Relaxed structures from a DFT study of Ta on Ru's site at the intrinsic stacking fault on (111) in Ru (Fm-3m)

They can include metastable forms, forms that only their symmetry keeps from distorting, and reference structures, such as a clean host or a free molecule. Many lattices were held, and may come from another functional. Learned potentials proposed many of the starting structures, and made any amorphous part.

A periodic cell with the fault and a point defect at one site (131 Ru and 1 Ta atoms), relaxed in r2SCAN:
132
Lattice="8.0307 -4.6366 0 0 9.2731 0 0 0 23.9451" pbc="T T T"
Ru 4.016 -2.318 0.043
Ru 6.691 -2.318 0.044
Ru -0.001 0 0.044
Ru 2.678 0 0.044
Ru 5.354 0 0.043
Ru 1.338 2.319 0.044
Ru 4.016 2.319 0.044
Ru 6.692 2.318 0.043
Ru 0 4.637 0.043
Ru 2.677 4.637 0.043
Ru 5.354 4.636 0.043
Ru 1.338 6.954 0.044
Ru 5.355 -3.092 2.228
Ru 1.338 -0.772 2.224
Ru 4.013 -0.771 2.222
Ru 6.694 -0.773 2.228
Ru 0.001 1.545 2.224
Ru 2.676 1.545 2.224
Ru 5.353 1.544 2.228
Ru 1.338 3.861 2.222
Ru 4.014 3.864 2.228
Ru 6.695 3.865 2.222
Ru -0.001 6.183 2.228
Ru 2.677 6.183 2.228
Ru 5.354 -1.546 4.417
Ru 8.029 -1.544 4.408
Ru 1.338 0.773 4.414
Ru 4.018 0.773 4.408
Ru 6.692 0.773 4.419
Ru 2.679 3.093 4.408
Ru 5.354 3.091 4.417
Ru 8.03 3.089 4.408
Ru 1.338 5.409 4.417
Ru 4.015 5.409 4.419
Ru 6.69 5.41 4.408
Ru 2.678 7.725 4.408
Ru 6.687 -2.315 6.583
Ru 0.005 0.003 6.585
Ru 2.672 0.003 6.585
Ru 5.354 0.002 6.583
Ru 8.029 -0.001 6.583
Ru 1.338 2.313 6.585
Ru 4.021 2.321 6.583
Ru 6.694 2.317 6.583
Ru 2.679 4.636 6.583
Ru 5.354 4.639 6.583
Ru 1.338 6.949 6.583
Ru 4.014 6.954 6.583
Ru 5.356 -3.082 8.798
Ru 7.998 -3.072 8.753
Ru 4.008 -0.769 8.8
Ru 6.686 -0.779 8.798
Ru 2.709 1.564 8.753
Ru 5.351 1.554 8.798
Ru 1.338 3.855 8.8
Ru 4.022 3.857 8.798
Ru 6.7 3.868 8.8
Ru 0.009 6.18 8.798
Ru 2.668 6.18 8.798
Ru 1.338 8.463 8.753
Ta 1.338 0.773 10.947
Ru 5.354 -1.546 10.966
Ru 8.026 -1.523 10.962
Ru 4.038 0.765 10.962
Ru 6.692 0.773 10.963
Ru 2.682 3.114 10.962
Ru 5.353 3.091 10.966
Ru 8.013 3.076 10.962
Ru 1.338 5.41 10.966
Ru 4.015 5.409 10.963
Ru 6.67 5.402 10.962
Ru 2.694 7.712 10.962
Ru 5.353 -3.088 13.078
Ru 8.015 -3.082 13.098
Ru 4.011 -0.77 13.074
Ru 6.689 -0.773 13.078
Ru 5.355 1.548 13.078
Ru 2.693 1.555 13.098
Ru 1.338 3.858 13.074
Ru 4.018 3.863 13.078
Ru 6.697 3.866 13.074
Ru 0.002 6.18 13.078
Ru 2.675 6.18 13.078
Ru 1.338 8.482 13.098
Ru 5.353 -1.545 15.235
Ru 1.338 0.773 15.208
Ru 6.692 0.773 15.24
Ru 5.354 3.091 15.235
Ru 1.338 5.409 15.235
Ru 4.015 5.409 15.24
Ru 8.026 -1.539 15.256
Ru 4.024 0.774 15.256
Ru 2.682 3.098 15.256
Ru 8.027 3.083 15.256
Ru 6.684 5.41 15.256
Ru 2.68 7.72 15.256
Ru 6.696 -2.32 17.446
Ru 5.353 0.002 17.447
Ru 8.03 -0.002 17.447
Ru 4.012 2.316 17.446
Ru 6.694 2.318 17.447
Ru 2.678 4.635 17.447
Ru 5.355 4.638 17.447
Ru 1.338 6.959 17.446
Ru 4.014 6.955 17.447
Ru 0.001 0.001 17.451
Ru 2.676 0.001 17.451
Ru 1.338 2.317 17.451
Ru 5.353 -3.091 19.62
Ru 1.338 -0.772 19.619
Ru 4.015 -0.773 19.616
Ru 6.692 -0.772 19.62
Ru 0.001 1.545 19.619
Ru 2.676 1.545 19.619
Ru 5.355 1.545 19.62
Ru 1.338 3.864 19.616
Ru 4.016 3.864 19.62
Ru 6.692 3.864 19.616
Ru 0 6.181 19.62
Ru 2.677 6.181 19.62
Ru 6.693 -3.863 21.807
Ru 2.676 -1.545 21.807
Ru 5.354 -1.545 21.807
Ru 1.338 0.773 21.805
Ru 4.015 0.773 21.807
Ru 6.692 0.773 21.805
Ru 0 3.09 21.807
Ru 2.677 3.09 21.807
Ru 5.354 3.091 21.807
Ru 1.338 5.409 21.807
Ru 4.015 5.409 21.805
Ru 0.001 7.728 21.807

A periodic cell with the fault and a point defect at one site (131 Ru and 1 Ta atoms), relaxed in r2SCAN:
132
Lattice="8.0307 -4.6366 0 0 9.2731 0 0 0 23.9451" pbc="T T T"
Ru 4.016 -2.318 0.043
Ru 6.692 -2.319 0.043
Ru 0.002 0.001 0.035
Ru 2.677 0 0.04
Ru 5.351 0.001 0.035
Ru 1.338 2.318 0.04
Ru 4.016 2.318 0.04
Ru 6.692 2.318 0.043
Ru 0.001 4.637 0.043
Ru 2.677 4.634 0.035
Ru 5.353 4.637 0.043
Ru 1.338 6.955 0.043
Ru 5.354 -3.091 2.231
Ru 8.029 -3.092 2.218
Ru 4.017 -0.774 2.218
Ru 6.693 -0.773 2.229
Ru 2.677 1.546 2.223
Ru 5.356 1.544 2.218
Ru 1.339 3.866 2.218
Ru 4.015 3.866 2.218
Ru 6.692 3.864 2.229
Ru 0 6.182 2.231
Ru 2.677 6.182 2.229
Ru 1.336 8.499 2.218
Ru 6.693 -3.861 4.412
Ru 5.351 -1.547 4.412
Ru 8.02 -1.539 4.405
Ru 1.341 0.774 4.41
Ru 4.013 0.774 4.41
Ru 6.692 0.776 4.412
Ru 2.677 3.088 4.41
Ru 5.365 3.097 4.405
Ru 1.336 5.407 4.412
Ru 4.018 5.407 4.412
Ru 0.003 7.726 4.412
Ru 2.677 7.715 4.405
Ru 6.698 -2.312 6.589
Ru 0.012 0.007 6.6
Ru 2.677 -0.027 6.551
Ru 5.342 0.007 6.6
Ru 8.028 -0.008 6.589
Ru 1.315 2.332 6.551
Ru 4.039 2.332 6.551
Ru 6.687 2.325 6.589
Ru 2.677 4.623 6.6
Ru 5.357 4.629 6.589
Ru 1.347 6.956 6.589
Ru 4.007 6.956 6.589
Ru 5.354 -3.091 8.799
Ru 7.992 -3.097 8.802
Ru 4.04 -0.804 8.802
Ru 6.69 -0.771 8.805
Ta 2.677 1.546 8.76
Ru 5.393 1.54 8.802
Ru 1.324 3.9 8.802
Ru 4.03 3.9 8.802
Ru 6.695 3.865 8.805
Ru 0 6.182 8.799
Ru 2.677 6.179 8.805
Ru 1.314 8.469 8.802
Ru 6.692 -3.864 10.973
Ru 2.677 -1.539 10.961
Ru 5.354 -1.546 10.973
Ru 1.33 0.768 10.989
Ru 4.023 0.768 10.989
Ru 6.693 0.772 10.973
Ru 0.006 3.088 10.961
Ru 2.677 3.1 10.989
Ru 5.348 3.088 10.961
Ru 1.338 5.41 10.973
Ru 4.015 5.41 10.973
Ru -0.001 7.727 10.973
Ru 5.354 -3.091 13.079
Ru 8.026 -3.087 13.087
Ru 4.015 -0.779 13.087
Ru 6.693 -0.773 13.074
Ru 2.677 1.546 13.073
Ru 5.359 1.549 13.087
Ru 1.333 3.866 13.087
Ru 4.021 3.866 13.087
Ru 6.691 3.863 13.074
Ru 0 6.182 13.079
Ru 2.677 6.183 13.074
Ru 1.339 8.494 13.087
Ru 6.694 -3.865 15.244
Ru 2.677 -1.542 15.23
Ru 5.354 -1.543 15.244
Ru 1.333 0.77 15.24
Ru 4.021 0.77 15.24
Ru 6.69 0.771 15.244
Ru 0.003 3.089 15.23
Ru 2.677 3.097 15.24
Ru 5.351 3.089 15.23
Ru 1.341 5.408 15.244
Ru 4.013 5.408 15.244
Ru 0 7.73 15.244
Ru 4.017 -2.319 17.447
Ru 6.691 -2.319 17.447
Ru -0.001 0 17.444
Ru 2.677 0.002 17.444
Ru 5.354 0 17.444
Ru 1.34 2.317 17.444
Ru 4.014 2.317 17.444
Ru 6.694 2.318 17.447
Ru 0 4.638 17.447
Ru 2.677 4.637 17.444
Ru 5.354 4.638 17.447
Ru 1.337 6.954 17.447
Ru 5.354 -3.091 19.611
Ru 1.339 -0.773 19.617
Ru 4.014 -0.773 19.617
Ru 6.693 -0.773 19.617
Ru 0.001 1.546 19.617
Ru 2.677 1.546 19.611
Ru 5.353 1.546 19.617
Ru 1.338 3.863 19.617
Ru 4.016 3.863 19.617
Ru 6.692 3.864 19.617
Ru 0 6.182 19.611
Ru 2.677 6.182 19.617
Ru 6.692 -3.863 21.803
Ru 5.354 -1.546 21.803
Ru 8.03 -1.545 21.804
Ru 1.338 0.772 21.804
Ru 4.016 0.772 21.804
Ru 6.693 0.773 21.803
Ru 2.677 3.092 21.804
Ru 5.355 3.092 21.804
Ru 1.338 5.409 21.803
Ru 4.016 5.409 21.803
Ru 0 7.727 21.803
Ru 2.677 7.726 21.804

A periodic cell with the fault and a point defect at one site (131 Ru and 1 Ta atoms), relaxed in r2SCAN:
132
Lattice="8.0307 -4.6366 0 0 9.2731 0 0 0 23.9451" pbc="T T T"
Ru 4.015 -2.318 0.043
Ru 6.692 -2.316 0.034
Ru 0 0 0.037
Ru 2.679 -0.001 0.034
Ru 5.354 0 0.047
Ru 1.338 2.321 0.034
Ru 4.016 2.318 0.043
Ru 6.69 2.317 0.034
Ru 0 4.636 0.043
Ru 2.677 4.637 0.047
Ru 5.352 4.635 0.034
Ru 1.34 6.954 0.034
Ru 5.346 -3.086 2.218
Ru 1.335 -0.771 2.222
Ru 4.017 -0.77 2.22
Ru 6.689 -0.773 2.22
Ru 0 1.541 2.222
Ru 5.356 1.543 2.22
Ru 2.685 1.55 2.218
Ru 1.342 3.863 2.22
Ru 4.014 3.867 2.22
Ru 6.696 3.866 2.222
Ru 0 6.173 2.218
Ru 2.675 6.179 2.22
Ru 6.671 -3.852 4.375
Ru 5.351 -1.552 4.415
Ru 2.665 -1.538 4.431
Ru 1.359 0.785 4.375
Ru 4.012 0.779 4.415
Ru 6.699 0.773 4.415
Ru 0 3.077 4.431
Ru 2.68 3.085 4.415
Ru 5.366 3.098 4.431
Ru 1.332 5.41 4.415
Ru 4.019 5.415 4.415
Ru 0 7.703 4.375
Ru 4.016 -2.319 6.592
Ru 6.675 -2.287 6.594
Ta 0 0 6.593
Ru 2.713 -0.001 6.594
Ru 5.354 0 6.591
Ru 1.356 2.35 6.594
Ru 4.015 2.318 6.592
Ru 6.673 2.288 6.594
Ru 0 4.638 6.592
Ru 2.677 4.637 6.591
Ru 5.318 4.636 6.594
Ru 1.357 6.924 6.594
Ru 5.366 -3.098 8.799
Ru 1.362 -0.786 8.841
Ru 4.005 -0.779 8.805
Ru 6.703 -0.779 8.805
Ru 2.665 1.539 8.799
Ru 0 1.572 8.841
Ru 5.353 1.558 8.805
Ru 1.327 3.858 8.805
Ru 4.026 3.857 8.805
Ru 6.669 3.85 8.841
Ru 0 6.196 8.799
Ru 2.677 6.195 8.805
Ru 6.689 -3.862 10.975
Ru 2.681 -1.548 10.977
Ru 5.355 -1.546 10.969
Ru 1.341 0.775 10.975
Ru 4.015 0.772 10.969
Ru 6.692 0.774 10.969
Ru 0 3.096 10.977
Ru 2.676 3.091 10.969
Ru 5.35 3.089 10.977
Ru 1.338 5.41 10.969
Ru 4.016 5.409 10.969
Ru 0 7.724 10.975
Ru 5.354 -3.091 13.074
Ru 1.337 -0.772 13.081
Ru 4.017 -0.772 13.075
Ru 6.691 -0.771 13.075
Ru 0 1.544 13.081
Ru 2.677 1.545 13.074
Ru 5.353 1.543 13.075
Ru 1.34 3.865 13.075
Ru 4.013 3.864 13.075
Ru 6.694 3.865 13.081
Ru 0 6.182 13.074
Ru 2.677 6.18 13.075
Ru 6.691 -3.863 15.239
Ru 2.678 -1.546 15.234
Ru 5.352 -1.546 15.238
Ru 1.34 0.773 15.239
Ru 4.015 0.775 15.238
Ru 6.694 0.772 15.238
Ru 0 3.092 15.234
Ru 2.679 3.09 15.238
Ru 5.353 3.091 15.234
Ru 1.337 5.408 15.238
Ru 4.015 5.411 15.238
Ru 0 7.726 15.239
Ru 4.016 -2.319 17.441
Ru 6.693 -2.318 17.442
Ru 0 0 17.439
Ru 2.677 0 17.442
Ru 5.354 0 17.44
Ru 1.338 2.318 17.442
Ru 4.014 2.318 17.441
Ru 6.692 2.319 17.442
Ru 0 4.638 17.441
Ru 2.677 4.637 17.44
Ru 5.354 4.636 17.442
Ru 1.338 6.955 17.442
Ru 5.352 -3.09 19.611
Ru 1.339 -0.773 19.614
Ru 4.016 -0.773 19.613
Ru 6.692 -0.772 19.613
Ru 0 1.546 19.614
Ru 2.678 1.546 19.611
Ru 5.354 1.545 19.613
Ru 1.339 3.864 19.613
Ru 4.015 3.864 19.613
Ru 6.692 3.863 19.614
Ru 0 6.18 19.611
Ru 2.677 6.182 19.613
Ru 6.693 -3.864 21.8
Ru 2.676 -1.545 21.797
Ru 5.355 -1.545 21.802
Ru 1.338 0.773 21.8
Ru 4.015 0.772 21.802
Ru 6.692 0.773 21.802
Ru 0 3.089 21.797
Ru 2.676 3.091 21.802
Ru 5.355 3.092 21.797
Ru 1.339 5.41 21.802
Ru 4.016 5.409 21.802
Ru 0 7.728 21.8

A periodic cell with the fault and a point defect at one site (131 Ru and 1 Ta atoms), relaxed in r2SCAN:
132
Lattice="8.0307 -4.6366 0 0 9.2731 0 0 0 23.9451" pbc="T T T"
Ru 6.697 -2.313 0.039
Ru 2.677 -0.025 0.001
Ru 8.028 -0.007 0.039
Ru 1.317 2.331 0.001
Ru 4.037 2.331 0.001
Ru 6.688 2.324 0.039
Ru 5.356 4.63 0.039
Ru 1.346 6.956 0.039
Ru 4.008 6.956 0.039
Ru 0.013 0.007 0.052
Ru 5.341 0.007 0.052
Ru 2.677 4.622 0.052
Ru 5.354 -3.091 2.23
Ru 7.994 -3.091 2.229
Ru 4.034 -0.805 2.229
Ru 6.693 -0.773 2.23
Ta 2.677 1.546 2.228
Ru 5.391 1.545 2.229
Ru 1.32 3.896 2.229
Ru 4.034 3.896 2.229
Ru 6.691 3.863 2.23
Ru 0 6.182 2.23
Ru 2.677 6.183 2.23
Ru 1.32 8.468 2.229
Ru 2.677 -1.532 4.413
Ru 5.356 -1.537 4.426
Ru 6.686 0.767 4.426
Ru 0.012 3.084 4.413
Ru 5.342 3.084 4.413
Ru 8.029 3.099 4.426
Ru 1.346 5.407 4.426
Ru 4.007 5.407 4.426
Ru 6.698 5.404 4.426
Ru 1.318 0.761 4.461
Ru 4.036 0.761 4.461
Ru 2.677 3.115 4.461
Ru 4.018 -2.319 6.601
Ru 6.691 -2.32 6.601
Ru 2.677 0.004 6.602
Ru 5.363 -0.005 6.604
Ru 1.342 2.316 6.602
Ru 4.012 2.316 6.602
Ru 6.694 2.317 6.601
Ru 0.001 4.639 6.601
Ru 2.677 4.647 6.604
Ru 5.353 4.639 6.601
Ru 8.022 4.631 6.604
Ru 1.336 6.954 6.601
Ru 5.354 -3.091 8.798
Ru 8.029 -3.091 8.811
Ru 4.016 -0.775 8.811
Ru 6.692 -0.772 8.803
Ru 2.677 1.546 8.807
Ru 5.356 1.546 8.811
Ru 1.337 3.865 8.811
Ru 4.017 3.865 8.811
Ru 6.693 3.864 8.803
Ru 0 6.182 8.798
Ru 2.677 6.181 8.803
Ru 1.338 8.498 8.811
Ru 6.692 -3.864 10.965
Ru 2.677 -1.545 10.97
Ru 5.354 -1.546 10.965
Ru 1.338 0.773 10.968
Ru 4.015 0.773 10.968
Ru 6.693 0.773 10.965
Ru 0 3.091 10.97
Ru 2.677 3.091 10.968
Ru 5.353 3.091 10.97
Ru 1.338 5.41 10.965
Ru 4.016 5.41 10.965
Ru 0 7.727 10.965
Ru 5.354 -3.091 13.07
Ru 1.338 -0.773 13.072
Ru 4.016 -0.773 13.072
Ru 6.692 -0.773 13.071
Ru 0 1.545 13.072
Ru 2.677 1.546 13.073
Ru 5.354 1.545 13.072
Ru 1.339 3.864 13.072
Ru 4.015 3.864 13.072
Ru 6.693 3.864 13.071
Ru 0 6.182 13.07
Ru 2.677 6.182 13.071
Ru 6.692 -3.863 15.232
Ru 5.353 -1.546 15.232
Ru 8.029 -1.544 15.233
Ru 1.337 0.772 15.233
Ru 4.017 0.772 15.233
Ru 6.692 0.774 15.232
Ru 2.677 3.092 15.233
Ru 5.356 3.092 15.233
Ru 1.338 5.409 15.232
Ru 4.016 5.409 15.232
Ru 0.001 7.727 15.232
Ru 2.677 7.725 15.233
Ru 4.016 -2.318 17.438
Ru 6.692 -2.319 17.438
Ru 0.001 0 17.433
Ru 2.677 0.001 17.436
Ru 5.353 0 17.433
Ru 1.339 2.318 17.436
Ru 4.015 2.318 17.436
Ru 6.692 2.318 17.438
Ru 0 4.637 17.438
Ru 2.677 4.636 17.433
Ru 5.353 4.637 17.438
Ru 1.338 6.955 17.438
Ru 5.354 -3.091 19.616
Ru 8.029 -3.092 19.603
Ru 4.018 -0.774 19.603
Ru 6.692 -0.773 19.613
Ru 2.677 1.546 19.607
Ru 5.356 1.544 19.603
Ru 1.339 3.866 19.603
Ru 4.015 3.866 19.603
Ru 6.692 3.864 19.613
Ru 0 6.182 19.616
Ru 2.677 6.182 19.613
Ru 1.336 8.499 19.603
Ru 6.69 -3.861 21.795
Ru 5.353 -1.549 21.795
Ru 8.023 -1.541 21.793
Ru 1.342 0.775 21.796
Ru 4.011 0.775 21.796
Ru 6.695 0.776 21.795
Ru 2.677 3.086 21.796
Ru 5.362 3.096 21.793
Ru 1.335 5.41 21.795
Ru 4.019 5.41 21.795
Ru 0.001 7.724 21.795
Ru 2.677 7.718 21.793

A periodic cell with the fault and a point defect at one site (131 Ru and 1 Ta atoms), relaxed in r2SCAN:
132
Lattice="8.0307 -4.6366 0 0 9.2731 0 0 0 23.9451" pbc="T T T"
Ru 4.015 -2.318 0.044
Ru 6.674 -2.287 0.044
Ta 0 0 0.044
Ru 2.713 0 0.044
Ru 5.354 0 0.044
Ru 1.357 2.35 0.044
Ru 4.015 2.318 0.044
Ru 6.674 2.287 0.044
Ru 0 4.637 0.044
Ru 2.677 4.637 0.044
Ru 5.318 4.637 0.044
Ru 1.357 6.924 0.044
Ru 5.367 -3.099 2.222
Ru 4.011 -0.779 2.234
Ru 6.7 -0.774 2.234
Ru 2.664 1.538 2.222
Ru 5.351 1.553 2.234
Ru 1.331 3.863 2.234
Ru 4.02 3.857 2.234
Ru 0 6.197 2.222
Ru 2.68 6.189 2.234
Ru 1.362 -0.786 2.272
Ru 0 1.573 2.272
Ru 6.669 3.85 2.272
Ru 6.697 -3.866 4.428
Ru 2.684 -1.55 4.432
Ru 5.356 -1.543 4.428
Ru 1.334 0.77 4.428
Ru 4.017 0.77 4.428
Ru 6.689 0.773 4.428
Ru 0 3.099 4.432
Ru 2.675 3.094 4.428
Ru 5.347 3.087 4.432
Ru 1.342 5.409 4.428
Ru 4.014 5.406 4.428
Ru 0 7.733 4.428
Ru 4.016 -2.318 6.594
Ru 6.69 -2.317 6.604
Ru 0 0 6.601
Ru 2.679 0.001 6.604
Ru 5.354 0 6.592
Ru 1.34 2.32 6.604
Ru 4.015 2.318 6.594
Ru 6.692 2.316 6.604
Ru 0 4.637 6.594
Ru 2.677 4.637 6.592
Ru 5.352 4.638 6.604
Ru 1.339 6.952 6.604
Ru 5.357 -3.093 8.808
Ru 1.338 -0.773 8.805
Ru 4.015 -0.772 8.803
Ru 6.692 -0.774 8.803
Ru 0 1.545 8.805
Ru 2.674 1.544 8.808
Ru 5.355 1.546 8.803
Ru 1.339 3.863 8.803
Ru 4.016 3.865 8.803
Ru 6.692 3.864 8.805
Ru 0 6.185 8.808
Ru 2.676 6.182 8.803
Ru 6.692 -3.863 10.965
Ru 2.678 -1.546 10.964
Ru 5.354 -1.545 10.964
Ru 1.339 0.773 10.965
Ru 4.016 0.772 10.964
Ru 6.692 0.773 10.964
Ru 0 3.092 10.964
Ru 2.677 3.092 10.964
Ru 5.353 3.091 10.964
Ru 1.339 5.409 10.964
Ru 4.015 5.409 10.964
Ru 0 7.727 10.965
Ru 5.353 -3.091 13.07
Ru 1.339 -0.773 13.069
Ru 4.016 -0.772 13.07
Ru 6.692 -0.773 13.07
Ru 0 1.546 13.069
Ru 2.678 1.546 13.07
Ru 5.354 1.545 13.07
Ru 1.339 3.864 13.07
Ru 4.015 3.864 13.07
Ru 6.692 3.863 13.069
Ru 0 6.181 13.07
Ru 2.677 6.181 13.07
Ru 6.692 -3.864 15.229
Ru 2.674 -1.544 15.226
Ru 5.355 -1.546 15.231
Ru 1.338 0.773 15.229
Ru 4.015 0.772 15.231
Ru 6.692 0.774 15.231
Ru 0 3.088 15.226
Ru 2.676 3.091 15.231
Ru 5.357 3.093 15.226
Ru 1.339 5.41 15.231
Ru 4.016 5.408 15.231
Ru 0 7.728 15.229
Ru 4.015 -2.318 17.44
Ru 6.692 -2.316 17.43
Ru 0 0 17.433
Ru 2.679 -0.001 17.43
Ru 5.354 0 17.442
Ru 1.339 2.321 17.43
Ru 4.016 2.318 17.44
Ru 6.69 2.317 17.43
Ru 0 4.636 17.44
Ru 2.677 4.637 17.442
Ru 5.352 4.636 17.43
Ru 1.34 6.953 17.43
Ru 5.347 -3.087 19.602
Ru 1.334 -0.77 19.606
Ru 4.017 -0.77 19.605
Ru 6.689 -0.773 19.605
Ru 0 1.54 19.606
Ru 2.684 1.55 19.602
Ru 5.356 1.543 19.605
Ru 1.342 3.864 19.605
Ru 4.014 3.867 19.605
Ru 6.697 3.866 19.606
Ru 0 6.174 19.602
Ru 2.675 6.179 19.605
Ru 6.669 -3.85 21.762
Ru 5.351 -1.553 21.799
Ru 2.664 -1.538 21.811
Ru 1.362 0.786 21.762
Ru 4.011 0.779 21.799
Ru 6.7 0.774 21.799
Ru 0 3.076 21.811
Ru 2.68 3.084 21.799
Ru 5.367 3.099 21.811
Ru 1.331 5.41 21.799
Ru 4.02 5.416 21.799
Ru 0 7.7 21.762
